Relaxed structures from a DFT study of the Frank partial of interstitial type in ZnSe (F-43m)

They can include metastable forms and reference structures, such as a clean host or a free molecule. Learned potentials proposed many of the starting structures, and made any amorphous part.

A clean dipole's atoms and cell (156 Se and 156 Zn atoms), relaxed in r2SCAN:
312
Lattice="20.8143 -21.2008 -0.1816 21.0298 21.2008 -0.1368 0 0 8.0139" pbc="T T T"
Se 21.853 -16.677 -0.151
Se 24.233 -13.5 -0.155
Zn 26.625 -12.946 -0.154
Zn 19.599 -12.598 -0.162
Se 26.627 -10.494 -0.18
Zn 29.023 -9.971 -0.213
Zn 21.969 -9.391 -0.173
Se 28.987 -7.489 -0.202
Zn 31.369 -6.949 -0.205
Zn 24.384 -6.236 -0.182
Se 24.45 -3.763 -0.171
Zn 26.827 -3.051 -0.168
Zn 22.182 0.383 -0.152
Se 29.287 2.891 -0.195
Zn 24.569 3.651 -0.163
Se 24.591 6.124 -0.177
Zn 21.756 -19.113 -0.119
Zn 24.177 -15.925 -0.138
Se 31.351 -4.46 -0.15
Se 26.89 -0.535 -0.12
Zn 29.228 0.29 -0.096
Se 22.218 2.849 -0.148
Se 15.114 3.016 -0.104
Zn 17.477 3.746 -0.127
Se 17.515 6.213 -0.12
Zn 12.873 7.404 -0.08
Se 12.837 9.876 -0.065
Se 19.893 19.136 -0.127
Zn 3.224 -1.211 0.031
Zn 10.526 4.337 -0.007
Se 10.493 6.834 -0.043
Se 5.49 -2.014 0.061
Se 3.179 1.211 0.13
Se 8.074 4.075 0.096
Zn 7.708 1.709 0.403
Se 9.642 0.234 0.81
Zn 32.848 1.721 0.846
Zn 9.173 -3.861 1.584
Zn 35.129 -1.169 1.621
Se 34.908 -5.037 1.704
Zn 37.277 -4.439 1.684
Se 37.374 -2.017 1.676
Se 35.109 1.23 1.711
Zn 39.487 2.097 1.703
Se 32.628 3.965 1.727
Zn 34.838 5.079 1.697
Zn 30.237 7.556 1.72
Se 30.343 10.027 1.736
Zn 27.998 13.764 1.748
Se 18.435 -16.665 1.841
Se 13.823 -13.69 1.842
Se 20.755 -13.407 1.843
Zn 16.086 -12.692 1.837
Zn 23.093 -12.667 1.847
Se 30.141 -10.924 1.786
Se 16.125 -10.235 1.827
Se 23.123 -10.225 1.831
Zn 11.495 -9.946 1.832
Zn 25.501 -9.591 1.824
Zn 18.442 -9.365 1.828
Se 32.486 -7.909 1.788
Se 11.604 -7.472 1.806
Se 25.52 -7.126 1.82
Se 18.489 -6.907 1.816
Zn 27.901 -6.505 1.806
Zn 13.788 -6.24 1.804
Zn 20.839 -6.121 1.822
Se 27.932 -4.006 1.832
Se 13.834 -3.721 1.767
Se 20.906 -3.661 1.824
Zn 23.277 -2.917 1.833
Zn 16.172 -2.817 1.801
Se 16.305 -0.339 1.801
Zn 18.648 0.445 1.835
Se 25.758 2.824 1.84
Zn 28.08 3.717 1.806
Se 28.097 6.243 1.784
Zn 23.402 6.924 1.829
Se 23.424 9.384 1.826
Zn 25.734 10.267 1.789
Se 25.751 12.728 1.795
Zn 21.061 13.418 1.835
Se 21.026 15.857 1.845
Zn 23.319 16.685 1.825
Se 20.705 -19.975 1.88
Zn 20.73 -15.844 1.851
Se 27.758 -13.833 1.851
Se 6.98 -5 1.91
Zn 30.321 -3.4 1.877
Se 30.333 -0.836 1.941
Se 23.364 -0.447 1.853
Zn 25.719 0.339 1.876
Zn 11.76 0.767 1.877
Se 18.664 2.911 1.871
Zn 21.026 3.665 1.857
Zn 13.983 3.964 1.913
Se 21.059 6.125 1.856
Se 13.989 6.449 1.917
Zn 16.363 7.085 1.888
Se 16.368 9.542 1.893
Zn 18.731 10.217 1.862
Zn 11.712 10.819 1.946
Se 18.73 12.659 1.862
Zn 14.084 13.737 1.9
Zn 20.957 19.989 1.879
Se 2.182 -2.077 2.033
Se 11.61 3.305 1.98
Zn 9.366 7.795 1.966
Zn 6.509 -1.169 2.066
Zn 4.229 2.058 2.138
Se 4.495 4.456 2.05
Zn 6.913 4.926 2.095
Se 8.882 -1.535 2.18
Se 6.453 1.201 2.367
Zn 32.167 -0.007 3.424
Se 33.904 -1.774 3.628
Se 10.495 -4.334 3.655
Zn 33.779 -4.174 3.71
Zn 38.454 -1.195 3.682
Se 38.444 1.231 3.704
Zn 36.181 2.035 3.722
Zn 31.319 4.41 3.745
Se 36.06 4.449 3.703
Se 31.434 6.904 3.718
Zn 33.621 8.123 3.709
Zn 29.14 10.69 3.742
Zn 17.298 -15.858 3.845
Se 17.286 -13.425 3.841
Zn 19.599 -12.598 3.845
Se 12.696 -10.61 3.836
Se 26.627 -10.494 3.827
Se 19.624 -10.153 3.833
Zn 29.023 -9.971 3.794
Zn 14.925 -9.493 3.83
Zn 21.969 -9.391 3.834
Se 28.987 -7.489 3.805
Se 14.984 -7.008 3.81
Se 22.014 -6.939 3.826
Zn 31.369 -6.949 3.802
Zn 10.398 -6.81 3.811
Zn 24.384 -6.236 3.825
Zn 17.302 -6.111 3.818
Se 24.45 -3.763 3.836
Se 17.357 -3.641 3.807
Zn 26.827 -3.051 3.839
Zn 12.651 -2.907 3.765
Zn 19.718 -2.845 3.826
Se 19.823 -0.383 3.839
Se 12.837 -0.325 3.794
Zn 15.144 0.511 3.8
Se 29.286 2.891 3.812
Zn 24.569 3.651 3.844
Se 24.591 6.124 3.829
Zn 26.902 7.029 3.79
Se 26.937 9.517 3.789
Zn 22.232 10.166 3.832
Se 22.227 12.613 3.835
Zn 24.534 13.448 3.803
Se 24.477 15.884 3.82
Zn 21.756 -19.113 3.888
Se 21.853 -16.677 3.856
Zn 24.177 -15.925 3.869
Se 24.232 -13.5 3.852
Zn 26.624 -12.946 3.853
Se 8.208 -8.049 3.884
Se 31.351 -4.46 3.857
Zn 5.71 -4.413 3.932
Se 26.89 -0.535 3.887
Zn 29.228 0.29 3.911
Zn 22.182 0.384 3.855
Se 22.218 2.849 3.859
Se 15.113 3.016 3.903
Zn 17.477 3.746 3.879
Se 17.515 6.213 3.887
Zn 19.875 6.937 3.862
Zn 12.873 7.404 3.927
Se 19.895 9.39 3.862
Se 12.837 9.876 3.942
Zn 15.228 10.422 3.9
Se 15.218 12.865 3.9
Zn 17.585 13.493 3.868
Se 17.583 15.923 3.866
Zn 19.896 16.694 3.852
Se 19.893 19.136 3.88
Zn 3.224 -1.21 4.038
Zn 10.525 4.337 4.001
Se 10.493 6.833 3.964
Se 5.49 -2.014 4.068
Se 3.179 1.211 4.137
Se 8.074 4.074 4.103
Zn 7.708 1.709 4.41
Se 9.641 0.231 4.818
Zn 32.848 1.721 4.854
Zn 9.173 -3.861 5.59
Zn 35.13 -1.169 5.628
Se 34.908 -5.037 5.711
Zn 37.277 -4.439 5.691
Se 37.374 -2.017 5.683
Se 35.11 1.23 5.718
Zn 39.487 2.097 5.71
Se 32.628 3.965 5.734
Zn 34.838 5.08 5.704
Zn 30.237 7.556 5.727
Se 30.343 10.027 5.742
Se 18.435 -16.665 5.848
Se 13.823 -13.69 5.849
Se 20.755 -13.407 5.85
Zn 16.087 -12.692 5.844
Se 30.141 -10.924 5.793
Se 16.125 -10.235 5.834
Se 23.123 -10.225 5.838
Zn 11.495 -9.945 5.839
Zn 25.501 -9.591 5.831
Zn 18.442 -9.365 5.835
Se 32.486 -7.909 5.795
Se 11.604 -7.472 5.813
Se 25.52 -7.126 5.827
Se 18.489 -6.907 5.823
Zn 27.901 -6.505 5.813
Zn 13.788 -6.24 5.811
Zn 20.839 -6.121 5.829
Se 27.932 -4.006 5.839
Se 13.834 -3.721 5.774
Se 20.906 -3.661 5.831
Zn 23.277 -2.917 5.84
Zn 16.172 -2.817 5.808
Se 16.305 -0.339 5.808
Zn 18.648 0.445 5.842
Se 25.758 2.824 5.847
Zn 28.08 3.717 5.813
Se 28.097 6.243 5.791
Zn 23.402 6.924 5.836
Se 23.424 9.384 5.833
Zn 25.734 10.267 5.796
Se 25.751 12.728 5.802
Zn 21.061 13.418 5.842
Zn 27.998 13.763 5.755
Zn 23.319 16.685 5.831
Se 20.705 -19.975 5.887
Zn 20.73 -15.844 5.858
Se 27.758 -13.833 5.858
Zn 23.093 -12.667 5.854
Se 6.98 -5 5.917
Zn 30.321 -3.4 5.884
Se 30.333 -0.837 5.948
Se 23.364 -0.447 5.86
Zn 25.719 0.339 5.883
Zn 11.76 0.765 5.884
Se 18.664 2.911 5.878
Zn 21.026 3.665 5.864
Zn 13.983 3.963 5.92
Se 21.059 6.125 5.863
Se 13.989 6.448 5.924
Zn 16.363 7.085 5.895
Se 16.368 9.542 5.9
Zn 18.731 10.217 5.869
Se 18.73 12.659 5.869
Zn 14.084 13.737 5.907
Se 21.026 15.857 5.851
Zn 20.957 19.989 5.886
Se 2.182 -2.077 6.04
Se 11.609 3.303 5.987
Zn 9.366 7.795 5.973
Zn 11.712 10.819 5.952
Zn 6.509 -1.169 6.073
Zn 4.229 2.058 6.145
Se 4.495 4.456 6.057
Zn 6.913 4.926 6.102
Se 8.881 -1.536 6.189
Se 6.453 1.201 6.374
Zn 32.167 -0.007 7.429
Se 33.904 -1.774 7.635
Se 10.494 -4.335 7.663
Zn 33.779 -4.174 7.717
Zn 38.454 -1.195 7.689
Se 38.444 1.231 7.711
Zn 36.181 2.035 7.73
Se 36.06 4.449 7.71
Se 31.434 6.905 7.725
Zn 33.621 8.123 7.716
Zn 29.14 10.689 7.749
Se 17.286 -13.425 7.848
Se 12.696 -10.61 7.843
Se 19.624 -10.153 7.84
Zn 14.925 -9.493 7.837
Se 14.984 -7.008 7.817
Se 22.014 -6.939 7.833
Zn 10.398 -6.811 7.818
Zn 17.302 -6.111 7.825
Se 17.357 -3.641 7.814
Zn 12.651 -2.907 7.772
Zn 19.718 -2.845 7.833
Se 19.823 -0.383 7.846
Se 12.838 -0.325 7.801
Zn 15.144 0.511 7.807
Zn 31.319 4.41 7.752
Zn 26.902 7.029 7.797
Se 26.937 9.517 7.796
Zn 22.232 10.166 7.839
Se 22.227 12.613 7.842
Zn 24.534 13.448 7.81
Se 24.477 15.884 7.827
Zn 17.298 -15.858 7.852
Se 8.208 -8.049 7.891
Zn 5.71 -4.413 7.939
Zn 19.875 6.937 7.869
Se 19.895 9.39 7.869
Zn 15.228 10.422 7.907
Se 15.218 12.865 7.907
Zn 17.585 13.493 7.875
Se 17.583 15.923 7.873
Zn 19.896 16.694 7.859

The stacking fault alone (7 Se and 7 Zn atoms), relaxed in r2SCAN:
14
Lattice="3.4701 0 2.0035 0 22.9244 0 0 0 4.007" pbc="T T T"
Zn 2.024 8.599 2.003
Se 2.024 11.053 2.003
Zn 2.024 18.419 2.003
Se 2.024 20.878 2.003
Se 3.181 1.226 4.007
Zn 0.867 2.049 4.007
Se 0.867 4.508 4.007
Zn 3.181 5.328 4.007
Se 3.181 7.781 4.007
Zn 0.867 11.871 4.007
Se 0.867 14.324 4.007
Zn 3.181 15.142 4.007
Se 3.181 17.596 4.007
Zn 3.181 21.698 4.007

A clean dipole's atoms and cell (156 Se and 156 Zn atoms), relaxed in r2SCAN:
312
Lattice="20.8743 -21.2538 0.0677 20.8331 21.2538 0.0148 0 0 8.0139" pbc="T T T"
Se 12.423 -10.732 0.039
Zn 21.781 10.2 0.05
Se 14.811 12.919 0.047
Zn 17.179 13.542 0.025
Zn 26.265 -12.844 0.083
Se 26.276 -10.408 0.117
Se 19.317 -10.195 0.073
Zn 14.642 -9.606 0.063
Zn 21.643 -9.394 0.09
Se 14.697 -7.131 0.104
Se 21.673 -6.94 0.119
Zn 16.979 -6.169 0.111
Zn 24.028 -6.203 0.136
Zn 33.444 -4.135 0.088
Zn 12.346 -3.122 0.112
Zn 31.832 0.045 0.143
Se 14.606 2.945 0.133
Se 21.754 2.858 0.134
Se 28.858 2.879 0.116
Zn 16.981 3.721 0.135
Zn 24.112 3.666 0.128
Se 24.115 6.137 0.086
Se 17.038 6.199 0.109
Zn 19.403 6.945 0.096
Se 10.04 7.029 0.076
Zn 26.429 7.038 0.063
Zn 12.442 7.474 0.101
Se 19.444 9.403 0.064
Se 12.424 9.949 0.105
Zn 14.815 10.475 0.076
Zn 28.665 -9.874 0.162
Se 28.64 -7.406 0.161
Zn 31.029 -6.895 0.178
Se 31.008 -4.407 0.213
Se 17.011 -3.693 0.152
Se 24.076 -3.734 0.155
Zn 26.449 -3.017 0.172
Zn 19.347 -2.859 0.154
Se 26.479 -0.507 0.2
Se 19.374 -0.389 0.172
Zn 28.831 0.279 0.221
Zn 14.713 0.399 0.241
Zn 21.733 0.392 0.173
Se 12.479 -0.608 0.281
Se 6.3 1.228 1.75
Zn 32.49 1.673 1.756
Se 20.567 -20.031 1.95
Se 2.041 -2.062 1.861
Zn 34.85 -1.155 1.938
Zn 6.596 -1.146 1.89
Zn 4.051 2.061 1.869
Zn 6.517 5.093 1.906
Zn 20.605 20.038 1.907
Se 25.028 -16.769 2.018
Se 18.196 -16.739 2.001
Zn 20.475 -15.895 2.011
Se 13.572 -13.771 2.027
Se 20.461 -13.455 2.046
Zn 15.827 -12.777 2.036
Zn 11.208 -10.026 2.016
Se 11.296 -7.557 2.016
Se 6.737 -5.032 1.962
Se 37.084 -2.022 1.999
Se 34.891 1.246 2.004
Zn 39.134 2.077 1.966
Se 32.222 4.028 2.048
Zn 34.459 5.06 2.023
Zn 29.778 7.53 2.002
Se 29.861 10.002 2.021
Zn 25.265 10.289 2.04
Se 18.308 12.688 2.031
Se 25.292 12.75 2.014
Zn 20.639 13.462 2.016
Zn 27.537 13.791 2.013
Se 20.628 15.905 1.975
Zn 22.923 16.747 1.964
Se 27.4 -13.732 2.07
Zn 22.774 -12.669 2.062
Se 15.849 -10.328 2.064
Se 22.786 -10.228 2.096
Zn 25.14 -9.548 2.124
Zn 18.14 -9.413 2.08
Se 25.149 -7.093 2.144
Se 18.173 -6.953 2.111
Zn 13.485 -6.362 2.098
Zn 20.502 -6.128 2.125
Se 34.582 -5.025 2.074
Zn 36.956 -4.439 2.056
Zn 8.964 -3.938 2.074
Se 25.314 2.846 2.135
Se 18.181 2.895 2.142
Zn 20.551 3.667 2.135
Zn 27.647 3.721 2.11
Se 20.583 6.129 2.101
Se 27.627 6.243 2.066
Se 13.498 6.427 2.118
Zn 22.928 6.939 2.088
Zn 15.892 7.085 2.107
Zn 8.93 7.954 2.097
Se 22.955 9.4 2.055
Se 15.922 9.551 2.083
Zn 18.287 10.24 2.065
Zn 11.307 10.92 2.106
Zn 13.687 13.803 2.05
Se 29.787 -10.83 2.16
Se 32.142 -7.861 2.18
Zn 27.522 -6.473 2.163
Se 27.525 -3.995 2.181
Se 13.51 -3.86 2.156
Se 20.547 -3.665 2.151
Zn 15.803 -2.899 2.155
Zn 22.904 -2.893 2.162
Se 15.865 -0.404 2.243
Se 22.947 -0.423 2.174
Zn 18.2 0.423 2.191
Zn 25.309 0.364 2.202
Se 11.036 3.783 2.166
Zn 13.597 3.901 2.16
Zn 29.922 -3.462 2.251
Se 29.755 -0.932 2.323
Zn 11.02 -0.328 2.266
Se 9.753 1.753 2.287
Se 8.871 -1.599 2.555
Zn 31.776 -0.102 3.429
Zn 7.541 2.024 3.641
Se 5.322 -1.999 3.792
Se 33.549 -1.764 3.908
Zn 3.059 -1.202 3.882
Se 2.979 1.226 3.861
Se 19.561 19.189 3.936
Zn 21.606 -19.164 3.961
Se 21.599 -16.724 4.01
Zn 17.082 -15.929 4.017
Zn 23.898 -15.929 4.012
Se 17.023 -13.501 4.041
Se 12.402 -10.69 4.032
Zn 5.486 -4.403 3.954
Zn 38.171 -1.209 4.009
Se 38.153 1.216 4.007
Zn 35.896 2.01 4.049
Se 7.621 4.387 3.979
Se 35.661 4.42 4.03
Se 30.957 6.924 4.033
Zn 33.159 8.104 4.035
Se 26.455 9.52 4.046
Zn 28.664 10.667 4.032
Se 21.788 12.642 4.023
Se 28.749 13.123 4.021
Zn 17.187 13.548 4.034
Zn 24.093 13.493 4.014
Se 24.059 15.932 3.974
Se 17.197 15.978 3.997
Zn 19.516 16.747 3.982
Se 23.915 -13.501 4.061
Zn 26.276 -12.879 4.088
Zn 19.317 -12.642 4.054
Se 26.278 -10.432 4.121
Se 19.319 -10.195 4.085
Zn 14.636 -9.603 4.062
Zn 21.642 -9.392 4.103
Se 14.694 -7.13 4.088
Zn 10.127 -6.981 4.067
Se 21.674 -6.938 4.131
Zn 16.979 -6.17 4.115
Zn 24.027 -6.197 4.149
Se 10.226 -4.542 4.085
Zn 33.432 -4.161 4.063
Se 17.014 -3.696 4.15
Se 21.756 2.859 4.14
Se 28.868 2.903 4.118
Zn 16.985 3.713 4.147
Zn 24.113 3.665 4.135
Zn 30.893 4.461 4.059
Se 24.117 6.136 4.092
Se 17.032 6.193 4.112
Zn 19.397 6.941 4.101
Zn 26.433 7.034 4.07
Se 10.061 7.085 4.145
Zn 12.466 7.492 4.131
Se 19.438 9.398 4.07
Se 12.436 9.965 4.107
Zn 21.774 10.193 4.056
Zn 14.826 10.487 4.086
Se 14.817 12.93 4.058
Zn 28.662 -9.883 4.156
Se 28.636 -7.415 4.167
Zn 31.025 -6.908 4.199
Se 31.002 -4.421 4.247
Se 24.078 -3.728 4.17
Zn 12.317 -3.154 4.208
Zn 26.453 -3.008 4.19
Zn 19.35 -2.863 4.153
Se 26.467 -0.497 4.236
Se 19.396 -0.394 4.183
Zn 14.581 0.392 4.208
Zn 21.75 0.393 4.175
Se 14.607 2.938 4.179
Zn 28.814 0.309 4.31
Zn 10.032 4.642 4.292
Se 12.296 -0.575 4.374
Zn 32.511 1.707 4.822
Se 8.823 -1.31 5.431
Se 6.333 1.281 5.627
Zn 6.419 -1.133 5.73
Zn 4.08 2.09 5.833
Se 2.076 -2.064 5.928
Zn 34.766 -1.165 5.926
Zn 20.639 20.031 5.947
Se 20.601 -20.037 5.983
Se 18.222 -16.733 6.016
Se 24.993 -16.748 6.028
Zn 20.499 -15.887 6.024
Se 13.548 -13.789 6.019
Zn 15.808 -12.788 6.041
Se 6.746 -5 5.952
Zn 8.903 -3.719 5.973
Se 37.024 -2.009 5.988
Se 34.672 1.223 5.971
Zn 39.188 2.086 6.01
Se 32.2 3.846 5.999
Zn 34.378 5.032 6
Zn 6.471 5.099 6.008
Se 29.856 10.007 6.047
Zn 25.267 10.296 6.048
Se 18.314 12.692 6.04
Se 25.297 12.76 6.019
Zn 20.643 13.464 6.027
Zn 27.544 13.813 6.017
Se 20.637 15.906 5.99
Zn 22.932 16.745 5.982
Se 27.393 -13.724 6.108
Se 20.474 -13.447 6.055
Zn 22.789 -12.663 6.07
Se 15.835 -10.332 6.067
Se 22.804 -10.218 6.102
Zn 11.217 -10.06 6.061
Zn 25.16 -9.524 6.121
Zn 18.129 -9.418 6.087
Se 11.324 -7.601 6.08
Se 25.184 -7.062 6.147
Se 18.164 -6.957 6.119
Zn 13.511 -6.408 6.103
Zn 20.493 -6.13 6.133
Se 34.562 -5.006 6.084
Zn 36.937 -4.43 6.059
Se 25.312 2.846 6.144
Se 11.076 3.308 6.13
Zn 20.553 3.666 6.142
Zn 27.649 3.719 6.118
Zn 13.442 3.951 6.148
Se 20.581 6.129 6.107
Se 27.624 6.243 6.077
Se 13.53 6.457 6.127
Zn 22.928 6.94 6.093
Zn 15.907 7.096 6.116
Zn 29.764 7.545 6.053
Zn 8.912 8.017 6.117
Se 22.957 9.402 6.061
Se 15.933 9.561 6.09
Zn 18.295 10.247 6.073
Zn 11.315 10.915 6.114
Zn 13.689 13.82 6.059
Se 29.784 -10.791 6.172
Se 32.149 -7.868 6.19
Zn 27.562 -6.418 6.169
Se 13.568 -3.917 6.158
Se 27.606 -3.917 6.188
Se 20.535 -3.668 6.161
Zn 15.83 -2.89 6.16
Zn 22.892 -2.898 6.17
Se 15.839 -0.397 6.198
Se 22.928 -0.428 6.188
Zn 18.182 0.419 6.175
Zn 25.277 0.364 6.217
Se 18.183 2.893 6.151
Zn 29.999 -3.267 6.257
Se 30.104 -0.688 6.311
Zn 11.237 0.538 6.389
Se 9.197 -0.021 7.529
Zn 7.496 1.722 7.691
Se 5.531 -1.934 7.855
Zn 3.211 -1.212 7.912
Se 3.051 1.22 7.853
Se 7.63 4.16 7.943
Se 19.515 19.188 7.927
Zn 21.667 -19.178 7.978
Se 21.603 -16.734 8.028
Zn 17.069 -15.93 8.01
Zn 23.893 -15.93 8.044
Se 17.02 -13.501 8.041
Zn 10.097 -6.828 8.029
Zn 5.53 -4.363 7.955
Se 10.142 -4.342 8.002
Se 33.581 -1.738 7.966
Zn 38.13 -1.199 7.988
Se 38.077 1.226 7.972
Zn 35.804 2.046 7.954
Zn 30.919 4.317 8.036
Se 35.632 4.446 8.002
Zn 10.022 4.571 7.985
Se 30.982 6.833 8.021
Zn 33.16 8.059 8.049
Zn 28.66 10.701 8.043
Se 21.802 12.652 8.031
Se 28.757 13.16 8.022
Zn 24.108 13.512 8.021
Se 17.186 15.972 7.993
Se 24.097 15.957 7.986
Zn 19.501 16.745 7.984
Se 23.914 -13.5 8.075
Zn 19.314 -12.641 8.057
Se 26.458 9.527 8.052
